Relaxed structures: R-3m RbSmSe2(10-14) on Cmc21 Si2N2O(010)

2 cells of RbSmSe2(10-14) on 2 of Si2N2O(010), with [1-210] along [100]; the film is strained by +3.9% and +3.5% in the plane and −1.1% along its normal. The learned potential PET-MAD placed the film on the substrate, for up to three pairs of terminations. DFT then relaxed up to 6 Å on each side of the interface, with the rest of the substrate held and the rest of the film rigid, and the same atoms of each slab alone.

The interface (56 N, 28 O, 12 Rb, 24 Se, 56 Si and 12 Sm atoms), relaxed in r2SCAN+rVV10:
188
Lattice="0 8.8743 0 -9.6977 0 0 0 0 50.4" pbc="T T F"
N -6.551 2.575 7.625
N -1.703 2.575 7.625
O -9.278 4.437 7.61
O -4.429 4.437 7.61
N -6.549 6.303 7.621
N -1.7 6.303 7.621
Si -5.048 2.983 7.981
Si -0.199 2.983 7.981
Si -5.047 5.891 7.981
Si -0.198 5.891 7.981
O -7.172 0.001 8.518
O -2.323 0.001 8.518
Si -7.257 1.605 8.789
Si -2.408 1.605 8.789
Si -7.256 7.27 8.787
Si -2.407 7.27 8.787
N -8.926 2.058 9.005
N -4.077 2.058 9.005
N -8.926 6.817 9.003
N -4.077 6.817 9.003
N -6.528 1.896 10.372
N -1.68 1.896 10.372
N -6.528 6.978 10.372
N -1.679 6.978 10.372
Si -4.851 1.571 10.501
Si -0.002 1.571 10.501
Si -4.85 7.303 10.498
Si -0.001 7.303 10.498
O -9.392 0 10.742
O -4.543 0 10.742
O -7.032 4.436 11.243
O -2.184 4.436 11.243
Si -7.271 2.857 11.586
Si -2.422 2.857 11.586
Si -7.271 6.016 11.586
Si -2.422 6.016 11.586
N -8.947 2.496 11.743
N -4.098 2.496 11.743
N -8.947 6.38 11.743
N -4.098 6.38 11.743
N -6.524 2.507 13.104
N -1.675 2.507 13.104
N -6.524 6.367 13.104
N -1.675 6.367 13.104
Si -4.85 2.869 13.251
Si -0.001 2.869 13.251
Si -4.85 6.005 13.251
Si -0.001 6.005 13.251
O -9.443 4.437 13.592
O -4.594 4.437 13.592
O -7.019 0 13.995
O -2.17 0 13.995
Si -7.274 1.568 14.336
Si -2.425 1.568 14.336
Si -7.274 7.306 14.336
Si -2.425 7.306 14.336
N -8.948 1.93 14.483
N -4.1 1.93 14.483
N -8.948 6.944 14.483
N -4.1 6.944 14.483
N -6.524 1.93 15.848
N -1.675 1.93 15.848
N -6.524 6.944 15.848
N -1.675 6.944 15.848
Si -4.85 1.568 15.996
Si -0.001 1.568 15.996
Si -4.85 7.306 15.996
Si -0.001 7.306 15.996
O -9.443 0 16.336
O -4.594 0 16.336
O -7.019 4.437 16.74
O -2.17 4.437 16.74
Si -7.274 2.869 17.08
Si -2.425 2.869 17.08
Si -7.274 6.005 17.08
Si -2.425 6.005 17.08
N -8.948 2.507 17.228
N -4.1 2.507 17.228
N -8.948 6.367 17.228
N -4.1 6.367 17.228
N -6.524 2.507 18.593
N -1.675 2.507 18.593
N -6.524 6.367 18.593
N -1.675 6.367 18.593
Si -4.85 2.869 18.74
Si -0.001 2.869 18.74
Si -4.85 6.005 18.74
Si -0.001 6.005 18.74
O -9.443 4.437 19.081
O -4.594 4.437 19.081
O -7.019 0 19.485
O -2.17 0 19.485
Si -7.274 1.568 19.825
Si -2.425 1.568 19.825
Si -7.274 7.306 19.825
Si -2.425 7.306 19.825
N -8.948 1.93 19.973
N -4.1 1.93 19.973
N -8.948 6.944 19.973
N -4.1 6.944 19.973
N -6.528 1.938 21.336
N -1.681 1.939 21.342
N -6.521 6.946 21.344
N -1.679 6.942 21.35
Si -4.851 1.579 21.479
Si -0.001 1.577 21.486
Si -9.694 7.305 21.488
Si -4.846 7.308 21.488
O -9.449 0.004 21.831
O -4.585 0.007 21.847
O -6.969 4.447 22.317
O -2.109 4.442 22.362
Si -7.288 2.869 22.578
Si -2.416 2.863 22.596
Si -7.276 6.021 22.593
Si -2.404 6.02 22.613
N -8.967 2.552 22.686
N -4.113 2.59 22.664
N -8.955 6.34 22.695
N -4.099 6.328 22.711
N -6.527 2.43 24.07
N -1.664 2.396 24.107
N -6.501 6.448 24.103
N -1.654 6.462 24.127
Si -4.86 2.762 24.207
Si -4.846 6.036 24.232
Si -9.67 2.818 24.262
Si -9.657 6.06 24.266
O -9.556 4.439 24.564
O -4.65 4.394 24.703
N -4.151 1.7 25.286
Si -7.327 1.649 25.393
Si -2.49 1.584 25.361
Si -2.444 7.202 25.445
Si -7.332 7.271 25.399
O -6.827 0.019 25.492
N -8.945 1.923 25.456
N -4.098 6.854 25.514
N -8.944 6.973 25.452
O -2.196 8.835 25.61
Sm -4.676 0.056 26.948
Sm -4.286 4.717 27.105
Rb -9.043 4.404 27.302
Se -6.38 2.407 27.398
Rb -9.463 0.052 27.45
Se -2.168 2.497 27.489
Se -6.498 6.62 27.488
Se -1.952 6.434 27.58
Se -4.409 0.063 30.043
Se -4.428 4.537 30.121
Sm -2.482 2.293 30.429
Rb -7.369 2.28 30.493
Rb -7.399 6.741 30.544
Sm -2.471 6.741 30.472
Se -0.488 0.082 30.674
Se -0.475 4.498 30.651
Se -2.466 2.336 33.366
Se -2.466 6.773 33.366
Rb -5.333 0.036 33.545
Sm -0.488 0.03 33.542
Rb -5.333 4.473 33.545
Sm -0.488 4.467 33.542
Se -8.204 2.168 33.721
Se -8.204 6.605 33.721
Se -0.418 0.117 36.479
Se -0.418 4.555 36.479
Sm -8.137 2.248 36.655
Rb -3.284 2.254 36.657
Sm -8.137 6.686 36.655
Rb -3.284 6.691 36.657
Se -6.156 4.386 36.834
Se -6.156 8.823 36.834
Se -8.132 2.212 39.539
Se -8.132 6.649 39.539
Rb -1.26 -0.001 39.735
Sm -6.202 4.424 39.723
Rb -1.26 4.436 39.735
Sm -6.202 8.861 39.723
Se -4.202 2.203 39.794
Se -4.202 6.64 39.794
Sm -4.047 2.207 42.519
Sm -4.047 6.644 42.519
Se -6.054 4.425 42.575
Se -6.054 8.862 42.575
Se -2.261 4.426 42.947
Se -2.261 8.864 42.947
Rb -8.943 2.208 42.957
Rb -8.943 6.646 42.957

The strained slab of R-3m RbSmSe2(10-14) alone (12 Rb, 24 Se and 12 Sm atoms), relaxed in r2SCAN+rVV10:
48
Lattice="0 8.8743 0 -9.6977 0 0 0 0 28.8" pbc="T T F"
Rb -9.542 0.084 6.467
Se -6.6 2.304 6.493
Rb -9.542 4.521 6.467
Se -6.6 6.741 6.493
Se -2.709 2.305 6.812
Se -2.709 6.742 6.812
Sm -4.754 0.086 6.888
Sm -4.754 4.523 6.888
Se -4.597 0.086 9.669
Rb -7.495 2.297 9.74
Sm -2.55 2.303 9.718
Se -4.597 4.523 9.669
Rb -7.495 6.734 9.74
Sm -2.55 6.74 9.718
Se -0.58 0.08 9.885
Se -0.58 4.517 9.885
Se -2.58 2.346 12.666
Se -2.58 6.784 12.666
Rb -5.447 0.046 12.845
Sm -0.602 0.04 12.842
Rb -5.447 4.483 12.845
Sm -0.602 4.477 12.842
Se -8.318 2.178 13.022
Se -8.318 6.615 13.022
Se -0.531 0.128 15.779
Se -0.531 4.565 15.779
Sm -8.251 2.259 15.955
Rb -3.398 2.264 15.958
Sm -8.251 6.696 15.955
Rb -3.398 6.702 15.958
Se -6.269 4.396 16.134
Se -6.269 8.834 16.134
Se -8.246 2.222 18.839
Se -8.246 6.659 18.839
Rb -1.374 0.01 19.035
Sm -6.316 4.434 19.023
Rb -1.374 4.447 19.035
Sm -6.316 8.871 19.023
Se -4.315 2.213 19.094
Se -4.315 6.65 19.094
Sm -4.161 2.217 21.819
Sm -4.161 6.655 21.819
Se -6.168 4.436 21.876
Se -6.168 8.873 21.876
Se -2.374 0 22.247
Se -2.374 4.437 22.247
Rb -9.057 2.219 22.257
Rb -9.057 6.656 22.257

The interface (56 N, 28 O, 12 Rb, 24 Se, 56 Si and 12 Sm atoms), relaxed in r2SCAN+rVV10:
188
Lattice="0 8.8743 0 -9.6977 0 0 0 0 50.4" pbc="T T F"
O -6.757 0.002 7.318
O -1.908 0.002 7.318
N -8.96 1.727 7.861
N -4.111 1.727 7.861
N -8.959 7.149 7.862
N -4.11 7.149 7.862
Si -7.415 1.341 7.992
Si -2.566 1.341 7.992
Si -7.413 7.535 7.988
Si -2.564 7.535 7.988
N -6.498 1.956 9.235
N -1.649 1.956 9.235
N -6.497 6.92 9.234
N -1.649 6.92 9.234
Si -9.667 1.547 9.369
Si -4.818 1.547 9.369
Si -9.666 7.331 9.37
Si -4.817 7.331 9.37
O -9.58 0.002 9.93
O -4.731 0.002 9.93
O -6.981 4.438 10.122
O -2.132 4.438 10.122
Si -7.281 2.892 10.475
Si -2.432 2.892 10.475
Si -7.281 5.984 10.476
Si -2.433 5.984 10.476
N -8.947 2.534 10.603
N -4.098 2.534 10.603
N -8.948 6.344 10.604
N -4.099 6.344 10.604
N -6.524 2.513 11.973
N -1.675 2.513 11.973
N -6.523 6.363 11.972
N -1.674 6.363 11.972
Si -4.849 2.872 12.117
Si 0 2.872 12.117
Si -4.849 6.002 12.118
Si 0 6.002 12.118
O -9.451 4.437 12.474
O -4.603 4.437 12.474
O -7.019 0 12.858
O -2.17 0 12.858
Si -7.274 1.568 13.199
Si -2.425 1.568 13.199
Si -7.274 7.306 13.199
Si -2.425 7.306 13.199
N -8.948 1.93 13.346
N -4.1 1.93 13.346
N -8.948 6.944 13.346
N -4.1 6.944 13.346
N -6.524 1.93 14.711
N -1.675 1.93 14.711
N -6.524 6.944 14.711
N -1.675 6.944 14.711
Si -4.85 1.568 14.859
Si -0.001 1.568 14.859
Si -4.85 7.306 14.859
Si -0.001 7.306 14.859
O -9.443 0 15.199
O -4.594 0 15.199
O -7.019 4.437 15.603
O -2.17 4.437 15.603
Si -7.274 2.869 15.944
Si -2.425 2.869 15.944
Si -7.274 6.005 15.944
Si -2.425 6.005 15.944
N -8.948 2.507 16.091
N -4.1 2.507 16.091
N -8.948 6.367 16.091
N -4.1 6.367 16.091
N -6.524 2.507 17.456
N -1.675 2.507 17.456
N -6.524 6.367 17.456
N -1.675 6.367 17.456
Si -4.85 2.869 17.604
Si -0.001 2.869 17.604
Si -4.85 6.005 17.604
Si -0.001 6.005 17.604
O -9.443 4.437 17.944
O -4.594 4.437 17.944
O -7.019 0 18.348
O -2.17 0 18.348
Si -7.274 1.568 18.688
Si -2.425 1.568 18.688
Si -7.274 7.306 18.688
Si -2.425 7.306 18.688
N -8.948 1.93 18.836
N -4.1 1.93 18.836
N -8.948 6.944 18.836
N -4.1 6.944 18.836
N -6.524 1.93 20.201
N -1.675 1.93 20.201
N -6.524 6.944 20.201
N -1.675 6.944 20.201
Si -4.85 1.568 20.348
Si -0.001 1.568 20.348
Si -4.85 7.306 20.348
Si -0.001 7.306 20.348
O -9.441 -0.001 20.693
O -4.596 0 20.685
O -7.01 4.433 21.068
O -2.189 4.428 21.063
Si -7.271 2.873 21.436
Si -2.428 2.865 21.435
Si -7.27 5.994 21.421
Si -2.428 5.995 21.424
N -8.948 2.509 21.583
N -4.103 2.497 21.595
N -8.948 6.343 21.556
N -4.101 6.366 21.582
N -1.688 6.33 22.939
N -6.514 6.355 22.933
N -1.687 2.52 22.954
N -6.521 2.561 22.965
Si -4.845 2.875 23.103
Si -0.014 2.869 23.087
Si -4.847 5.999 23.088
Si -0.013 5.992 23.058
O -9.464 4.434 23.445
O -4.57 4.438 23.459
O -2.457 8.857 23.514
O -7.163 0.046 23.603
Si -7.282 7.369 24.104
Si -2.425 1.483 24.153
Si -7.274 1.574 24.166
Si -2.415 7.353 24.15
N -8.927 2.006 24.345
N -8.926 6.901 24.267
N -4.086 2.003 24.39
N -4.08 6.85 24.378
N -1.678 1.613 25.631
N -6.576 7.215 25.63
N -1.656 7.183 25.619
N -6.559 1.789 25.717
Si -0.028 7.288 25.723
Si -4.891 1.547 25.822
Si -0.055 1.496 25.754
Si -4.922 7.305 25.78
Rb -2.223 4.417 26.065
O -9.13 8.832 26.093
O -4.535 8.856 26.234
Sm -6.852 4.136 27.277
Sm -7.154 8.767 27.393
Se -8.942 6.263 27.628
Se -9.059 2.381 27.763
Se -4.447 2.546 27.849
Se -4.628 6.204 27.786
Rb -2.199 8.788 27.855
Se -7.005 4.258 30.285
Se -6.997 8.726 30.369
Sm -5.056 2.076 30.749
Rb -0.377 6.372 30.678
Sm -5.062 6.476 30.718
Rb -0.376 2.08 30.78
Se -3.098 4.273 30.948
Se -3.105 8.701 30.965
Se -5.077 2.093 33.644
Se -5.077 6.53 33.644
Rb -7.944 4.23 33.822
Sm -3.099 4.224 33.82
Rb -7.944 8.667 33.822
Sm -3.099 8.662 33.82
Se -1.117 1.925 33.999
Se -1.117 6.362 33.999
Se -3.029 4.312 36.756
Se -3.029 8.749 36.756
Rb -5.895 2.011 36.935
Sm -1.05 2.006 36.932
Rb -5.895 6.449 36.935
Sm -1.05 6.443 36.932
Se -8.767 4.144 37.112
Se -8.767 8.581 37.112
Se -1.045 1.969 39.817
Se -1.045 6.406 39.817
Sm -8.813 4.181 40
Rb -3.872 4.194 40.013
Sm -8.813 8.618 40
Rb -3.872 8.631 40.013
Se -6.813 1.96 40.072
Se -6.813 6.397 40.072
Sm -6.658 1.964 42.797
Sm -6.658 6.402 42.797
Se -8.665 4.183 42.853
Se -8.665 8.62 42.853
Rb -1.857 1.966 43.234
Se -4.872 4.184 43.224
Rb -1.857 6.403 43.234
Se -4.872 8.621 43.224
